Relaxed crystal structures

AuInSe2 (I-42m), relaxed in HSEsol:
{"group": "I-42m", "cell": {"a": 5.786, "c": 13.368}, "sites": [["Au", "4e", 0, 0, 0.1082], ["In", "4d", 0, 0.5, 0.25], ["Se", "8i", 0.2079, 0.2079, 0.3707]]}

TlAu8In7Se16 (P-4), relaxed in HSEsol:
{"group": "P-4", "cell": {"a": 8.201, "c": 13.403}, "sites": [["Tl", "1a", 0, 0, 0], ["In", "1c", 0.5, 0.5, 0], ["In", "2g", 0, 0.5, 0.0006], ["In", "1b", 0, 0, 0.5], ["In", "1d", 0.5, 0.5, 0.5], ["In", "2g", 0, 0.5, 0.5001], ["Au", "4h", 0.252, 0.7458, 0.1427], ["Au", "4h", 0.25, 0.7498, 0.3588], ["Se", "4h", 0.9604, 0.7452, 0.1235], ["Se", "4h", 0.543, 0.7503, 0.1196], ["Se", "4h", 0.75, 0.9586, 0.3799], ["Se", "4h", 0.75, 0.5418, 0.38]]}

Au7In8SbSe16 (Pm), relaxed in HSEsol:
{"group": "Pm", "cell": {"a": 8.221, "b": 8.161, "c": 13.923, "beta": 94.98}, "sites": [["Sb", "1b", 0.3666, 0.5, 0.0556], ["Au", "1a", 0.0409, 0, 0.8784], ["Au", "1a", 0.9413, 1, 0.1202], ["Au", "1b", 0.6148, 0.5, 0.9603], ["Au", "1a", 0.4718, 0, 0.3949], ["Au", "1a", 0.5106, 0, 0.6043], ["Au", "1b", -0.0272, 0.5, 0.4008], ["Au", "1b", -0.0041, 0.5, 0.6082], ["In", "2c", 0.1959, 0.2499, 0.2672], ["In", "2c", 0.7117, 0.2529, 0.2594], ["In", "2c", 0.2736, 0.2477, 0.7359], ["In", "2c", 0.7725, 0.2506, 0.7451], ["Se", "1a", 0.1771, 0, 0.3834], ["Se", "1a", 0.76, 0, 0.3742], ["Se", "1b", 0.2616, 0.5, 0.3816], ["Se", "1b", 0.6789, 0.5, 0.3754], ["Se", "2c", 0, 0.2061, 0.625], ["Se", "2c", 0.5115, 0.2924, 0.6246], ["Se", "2c", 0.4333, 0.2223, 0.1546], ["Se", "2c", -0.0593, 0.292, 0.1418], ["Se", "1a", 0.3271, 0, 0.8554], ["Se", "1a", 0.7477, 0, 0.8623], ["Se", "1b", 0.2479, 0.5, 0.8414], ["Se", "1b", 0.8386, 0.5, 0.8583]]}

Au7In8Se16I (Pmm2), relaxed in HSEsol:
{"group": "Pmm2", "cell": {"a": 8.163, "b": 8.313, "c": 13.604}, "sites": [["Au", "1a", 0, 0, 0], ["Au", "1a", 0, 0, 0.2206], ["Au", "1b", 0, 0.5, 0.5014], ["Au", "1b", 0, 0.5, 0.7153], ["Au", "1c", 0.5, 0, 0.5078], ["Au", "1c", 0.5, 0, 0.719], ["Au", "1d", 0.5, 0.5, 0.988], ["In", "4i", 0.247, 0.2426, 0.3685], ["In", "4i", 0.2492, 0.2495, 0.8562], ["Se", "2e", 0.2057, 0, 0.4898], ["Se", "2e", 0.2911, 0, 0.9742], ["Se", "2f", 0.2066, 0.5, 0.9714], ["Se", "2f", 0.2928, 0.5, 0.4789], ["Se", "2g", 0, 0.2114, 0.7364], ["Se", "2g", 0, 0.2867, 0.247], ["Se", "2h", 0.5, 0.179, 0.2542], ["Se", "2h", 0.5, 0.2883, 0.7377], ["I", "1d", 0.5, 0.5, 0.2246]]}

Au5In6Se12I (Fmm2), relaxed in HSEsol:
{"group": "Fmm2", "cell": {"a": 8.149, "b": 24.869, "c": 13.726}, "sites": [["I", "4a", 0, 0, 0.1054], ["Au", "8c", 0, 0.3339, 0.1091], ["Au", "8c", 0, 0.1669, 0.3946], ["Au", "4a", 0, 0, 0.8735], ["In", "16e", 0.2523, 0.0865, 0.2493], ["In", "8b", 0.25, 0.25, 0.2557], ["Se", "8c", 0, 0.1085, 0.1358], ["Se", "8c", 0, 0.2383, 0.1366], ["Se", "8c", 0, 0.43, 0.1296], ["Se", "8d", 0.2054, 0, 0.3566], ["Se", "16e", 0.2071, 0.333, 0.3717]]}

CuAu8In7Se16 (P2), relaxed in r2SCAN:
{"group": "P2", "cell": {"a": 8.261, "b": 13.256, "c": 8.268, "beta": 86.38}, "sites": [["Cu", "1a", 0, 0.0236, 0], ["In", "1d", 0.5, 0.0011, 0.5], ["In", "1b", 0, 0.995, 0.5], ["In", "1c", 0.5, 0.0061, 0], ["In", "1a", 0, 0.4996, 0], ["In", "1d", 0.5, 0.4992, 0.5], ["In", "1b", 0, 0.5008, 0.5], ["In", "1c", 0.5, 0.4987, 0], ["Au", "2e", 0.2214, 0.1381, 0.7611], ["Au", "2e", 0.755, 0.8625, 0.7423], ["Au", "2e", 0.2474, 0.3542, 0.7494], ["Au", "2e", 0.7496, 0.6439, 0.7506], ["Se", "2e", 0.9329, 0.1123, 0.7576], ["Se", "2e", 0.771, 0.9015, 0.0247], ["Se", "2e", 0.5178, 0.1287, 0.7459], ["Se", "2e", 0.7483, 0.8752, 0.4487], ["Se", "2e", 0.7534, 0.3757, 0.9587], ["Se", "2e", 0.9584, 0.6234, 0.2519], ["Se", "2e", 0.7485, 0.3765, 0.5422], ["Se", "2e", 0.5421, 0.6222, 0.2468]]}

Hg2Au11In11Se24 (P2), relaxed in HSEsol:
{"group": "P2", "cell": {"a": 8.197, "b": 13.324, "c": 12.985, "beta": 108.6}, "sites": [["Hg", "1a", 0, 0.0861, 0], ["Hg", "1b", 0, 0.7522, 0.5], ["Au", "2e", 0.6682, 0.1042, 0.3349], ["Au", "1a", 0, 0.8772, 0], ["Au", "2e", 0.6673, 0.8884, 0.3326], ["Au", "1c", 0.5, 0.3922, 0], ["Au", "2e", 0.1674, 0.3945, 0.3338], ["Au", "1c", 0.5, 0.6095, 0], ["Au", "2e", 0.1653, 0.6104, 0.3339], ["In", "1b", 0, 0.2494, 0.5], ["In", "2e", 0.6584, 0.2536, 0.8303], ["In", "1d", 0.5, 0.2497, 0.5], ["In", "2e", 0.1712, 0.2532, 0.8302], ["In", "2e", 0.6619, 0.7467, 0.8269], ["In", "1d", 0.5, 0.739, 0.5], ["In", "2e", 0.1648, 0.7522, 0.8281], ["Se", "2e", 0.0985, 0.132, 0.1955], ["Se", "2e", 0.7646, 0.1295, 0.5291], ["Se", "2e", 0.4298, 0.1287, 0.8595], ["Se", "2e", 0.2074, 0.3687, -0.0003], ["Se", "2e", 0.876, 0.3724, 0.3349], ["Se", "2e", 0.54, 0.3726, 0.6649], ["Se", "2e", 0.0673, 0.6301, 0.139], ["Se", "2e", 0.736, 0.6238, 0.4715], ["Se", "2e", 0.3993, 0.6269, 0.8055], ["Se", "2e", 0.295, 0.8671, 0.004], ["Se", "2e", 0.9574, 0.8774, 0.3285], ["Se", "2e", 0.6219, 0.867, 0.6627]]}

Au6In5GeSe12 (P1), relaxed in r2SCAN:
{"group": "P1", "cell": {"a": 8.232, "b": 13.374, "c": 12.951, "alpha": 88.83, "beta": 106.29, "gamma": 88.68}, "sites": [["Ge", "1a", -0.0017, 0.2466, 0.5043], ["Ge", "1a", 0.4429, 0.7542, 0.5086], ["Au", "1a", 0.0114, 0.1063, 0.0076], ["Au", "1a", 0.6745, 0.0997, 0.3437], ["Au", "1a", 0.3418, 0.1024, 0.6766], ["Au", "1a", 0.0023, 0.8919, 0.0007], ["Au", "1a", 0.6263, 0.8846, 0.3319], ["Au", "1a", 0.3669, 0.8904, 0.6532], ["Au", "1a", 0.498, 0.3955, 0.0025], ["Au", "1a", 0.1633, 0.3921, 0.3357], ["Au", "1a", 0.8215, 0.4015, 0.6607], ["Au", "1a", 0.5176, 0.612, -0.0039], ["Au", "1a", 0.1394, 0.6049, 0.3253], ["Au", "1a", 0.818, 0.6192, 0.6646], ["In", "1a", 0.6698, 0.2525, 0.8417], ["In", "1a", 0.3337, 0.2514, 0.1658], ["In", "1a", 0.5003, 0.2581, 0.5055], ["In", "1a", 0.1664, 0.2488, 0.8359], ["In", "1a", 0.838, 0.2402, 0.1726], ["In", "1a", -0.0369, 0.7389, 0.4994], ["In", "1a", 0.6967, 0.7734, 0.8333], ["In", "1a", 0.3188, 0.7481, 0.1596], ["In", "1a", 0.19, 0.7542, 0.8246], ["In", "1a", 0.8218, 0.7475, 0.169], ["Se", "1a", 0.1108, 0.1244, 0.2015], ["Se", "1a", 0.9097, 0.1299, 0.813], ["Se", "1a", 0.7818, 0.1347, 0.5335], ["Se", "1a", 0.2287, 0.1368, 0.4842], ["Se", "1a", 0.437, 0.1293, 0.8689], ["Se", "1a", 0.5762, 0.1236, 0.1489], ["Se", "1a", 0.2043, 0.3753, -0.0033], ["Se", "1a", 0.793, 0.3699, 0.0084], ["Se", "1a", 0.8815, 0.357, 0.3488], ["Se", "1a", 0.1047, 0.362, 0.6485], ["Se", "1a", 0.5364, 0.3755, 0.6723], ["Se", "1a", 0.454, 0.3723, 0.3298], ["Se", "1a", 0.0589, 0.6266, 0.1317], ["Se", "1a", 0.9519, 0.6374, 0.8555], ["Se", "1a", 0.6852, 0.6332, 0.4729], ["Se", "1a", 0.2208, 0.6128, 0.5185], ["Se", "1a", 0.4465, 0.6411, 0.8028], ["Se", "1a", 0.5858, 0.6231, 0.1906], ["Se", "1a", 0.2914, 0.8724, -0.0091], ["Se", "1a", 0.7125, 0.8785, 0.0089], ["Se", "1a", 0.9215, 0.8676, 0.3333], ["Se", "1a", 0.071, 0.8715, 0.6524], ["Se", "1a", 0.6713, 0.9091, 0.6857], ["Se", "1a", 0.334, 0.8606, 0.3256]]}

PbAu8In7Se16 (P-4), relaxed in r2SCAN:
{"group": "P-4", "cell": {"a": 11.784, "c": 13.479}, "sites": [["Au", "4h", -0.0007, 0.2509, 0.1403], ["Au", "4h", 0.9996, 0.7512, 0.3558], ["Au", "4h", 0.2484, 0.5043, 0.642], ["Au", "4h", 0.25, 0.4997, 0.8582], ["In", "1a", 0, 0, 0], ["In", "1c", 0.5, 0.5, 0], ["In", "2g", 0, 0.5, 0.4998], ["In", "2g", 0, 0.5, 0.9985], ["In", "4h", 0.251, 0.2516, 0.4947], ["In", "4h", 0.2505, 0.2507, 1.0012], ["Pb", "1b", 0, 0, 0.5], ["Pb", "1d", 0.5, 0.5, 0.5], ["Se", "4h", 0.1047, 0.8541, 0.6271], ["Se", "4h", 0.1083, 0.355, 0.6174], ["Se", "4h", 0.1059, 0.145, 0.8803], ["Se", "4h", 0.1054, 0.6448, 0.8784], ["Se", "4h", 0.1448, 0.6085, 0.3815], ["Se", "4h", 0.1439, 0.3957, 0.1203], ["Se", "4h", 0.3392, 0.3815, 0.361], ["Se", "4h", 0.3551, 0.6055, 0.1201]]}

PbAu8In7Se16 (P-4), relaxed in HSEsol:
{"group": "P-4", "cell": {"a": 11.629, "c": 13.388}, "sites": [["Au", "4h", 0.9999, 0.2508, 0.14], ["Au", "4h", 1.0002, 0.7518, 0.3558], ["Au", "4h", 0.2474, 0.5051, 0.6416], ["Au", "4h", 0.25, 0.5003, 0.8582], ["In", "1a", 0, 0, 0], ["In", "1c", 0.5, 0.5, 0], ["In", "2g", 0, 0.5, 0.4995], ["In", "2g", 0, 0.5, 0.9995], ["In", "4h", 0.2508, 0.2514, 0.4955], ["In", "4h", 0.2505, 0.2509, 0.0007], ["Pb", "1b", 0, 0, 0.5], ["Pb", "1d", 0.5, 0.5, 0.5], ["Se", "4h", 0.1017, 0.8552, 0.6246], ["Se", "4h", 0.1071, 0.3543, 0.617], ["Se", "4h", 0.1051, 0.1455, 0.8805], ["Se", "4h", 0.1044, 0.6457, 0.8798], ["Se", "4h", 0.1453, 0.6076, 0.3813], ["Se", "4h", 0.1453, 0.3964, 0.1202], ["Se", "4h", 0.3369, 0.3807, 0.3607], ["Se", "4h", 0.3547, 0.6048, 0.1199]]}

Au8In7SnSe16 (P-4), relaxed in HSEsol:
{"group": "P-4", "cell": {"a": 11.615, "c": 13.371}, "sites": [["Au", "4h", -0.0003, 0.2505, 0.1406], ["Au", "4h", 0.0021, 0.7555, 0.3568], ["Au", "4h", 0.248, 0.5056, 0.641], ["Au", "4h", 0.25, 0.5001, 0.8579], ["In", "1a", 0, 0, 0], ["In", "1c", 0.5, 0.5, 0], ["In", "2g", 0, 0.5, 0.4989], ["In", "2g", 0, 0.5, 0.9999], ["In", "4h", 0.25, 0.2502, 0.4966], ["In", "4h", 0.2505, 0.2509, 0.0008], ["Sn", "1b", 0, 0, 0.5], ["Sn", "1d", 0.5, 0.5, 0.5], ["Se", "4h", 0.0965, 0.8584, 0.6205], ["Se", "4h", 0.1068, 0.3551, 0.6175], ["Se", "4h", 0.1048, 0.1459, 0.8804], ["Se", "4h", 0.1042, 0.6456, 0.8797], ["Se", "4h", 0.1448, 0.6079, 0.3802], ["Se", "4h", 0.1454, 0.3961, 0.1209], ["Se", "4h", 0.3368, 0.382, 0.3635], ["Se", "4h", 0.3545, 0.6045, 0.1202]]}

PbAu8In7Se16 (P1), relaxed in HSEsol:
{"group": "P1", "cell": {"a": 11.634, "b": 11.622, "c": 13.393, "alpha": 89.85, "beta": 89.68, "gamma": 90.17}, "sites": [["Pb", "1a", 0.9995, -0.0035, 1.0058], ["Pb", "1a", 0.2538, 0.7442, 0.0135], ["In", "1a", -0.0064, 0.4981, 0.006], ["In", "1a", 0.5011, 0.0036, 0.0022], ["In", "1a", 0.2473, 0.2524, 0.9862], ["In", "1a", 0.5035, 0.4928, -0.0108], ["In", "1a", 0.7465, 0.2516, 0.0087], ["In", "1a", 0.7455, 0.75, 0.9872], ["In", "1a", -0.0006, 0.0008, 0.5019], ["In", "1a", 0.5006, 0.4999, 0.4993], ["In", "1a", -0.0004, 0.4993, 0.5006], ["In", "1a", 0.5013, 0.0007, 0.4999], ["In", "1a", 0.25, 0.25, 0.5027], ["In", "1a", 0.2492, 0.7504, 0.4995], ["In", "1a", 0.7509, 0.2499, 0.4978], ["In", "1a", 0.7508, 0.7505, 0.5003], ["Au", "1a", 0.251, 0.9934, 0.1473], ["Au", "1a", 0.7462, 0.0056, 0.1403], ["Au", "1a", 0.259, 0.492, 0.1432], ["Au", "1a", 0.7388, 0.5037, 0.1405], ["Au", "1a", 0.2508, 0.0012, 0.3624], ["Au", "1a", 0.7516, 0.0009, 0.3574], ["Au", "1a", 0.25, 0.4996, 0.3594], ["Au", "1a", 0.7515, 0.5008, 0.3573], ["Au", "1a", 0.002, 0.2476, 0.8601], ["Au", "1a", 0.9941, 0.753, 0.8592], ["Au", "1a", 0.4979, 0.2566, 0.8558], ["Au", "1a", 0.4996, 0.7444, 0.8547], ["Au", "1a", -0.0013, 0.2502, 0.6429], ["Au", "1a", -0.0014, 0.7496, 0.642], ["Au", "1a", 0.5002, 0.2494, 0.6402], ["Au", "1a", 0.4999, 0.7498, 0.6392], ["Se", "1a", 0.1279, 0.826, 0.1549], ["Se", "1a", 0.88, 0.164, 0.1389], ["Se", "1a", 0.5931, 0.3571, 0.1211], ["Se", "1a", 0.4075, 0.6354, 0.1201], ["Se", "1a", 0.6065, 0.8542, 0.1146], ["Se", "1a", 0.1084, 0.3535, 0.1173], ["Se", "1a", 0.3851, 0.1475, 0.1133], ["Se", "1a", 0.8853, 0.6487, 0.1162], ["Se", "1a", 0.8366, 0.8869, 0.8595], ["Se", "1a", 0.1585, 0.1129, 0.8612], ["Se", "1a", 0.3521, 0.4035, 0.8704], ["Se", "1a", 0.6452, 0.5984, 0.8697], ["Se", "1a", 0.3543, 0.8873, 0.885], ["Se", "1a", 0.8551, 0.3915, 0.8841], ["Se", "1a", 0.6422, 0.1115, 0.8815], ["Se", "1a", 0.1422, 0.6114, 0.8868], ["Se", "1a", 0.1055, 0.1465, 0.3821], ["Se", "1a", 0.6054, 0.1455, 0.3788], ["Se", "1a", 0.1048, 0.645, 0.3802], ["Se", "1a", 0.6063, 0.6461, 0.3796], ["Se", "1a", 0.897, 0.856, 0.3804], ["Se", "1a", 0.3964, 0.8555, 0.3807], ["Se", "1a", 0.8971, 0.356, 0.3787], ["Se", "1a", 0.3951, 0.3544, 0.3806], ["Se", "1a", 0.1448, 0.8948, 0.6205], ["Se", "1a", 0.6455, 0.8959, 0.6199], ["Se", "1a", 0.1445, 0.396, 0.6211], ["Se", "1a", 0.6457, 0.3951, 0.618], ["Se", "1a", 0.8527, 0.1054, 0.6201], ["Se", "1a", 0.355, 0.1032, 0.6208], ["Se", "1a", 0.8534, 0.6038, 0.6201], ["Se", "1a", 0.3541, 0.6045, 0.6187]]}
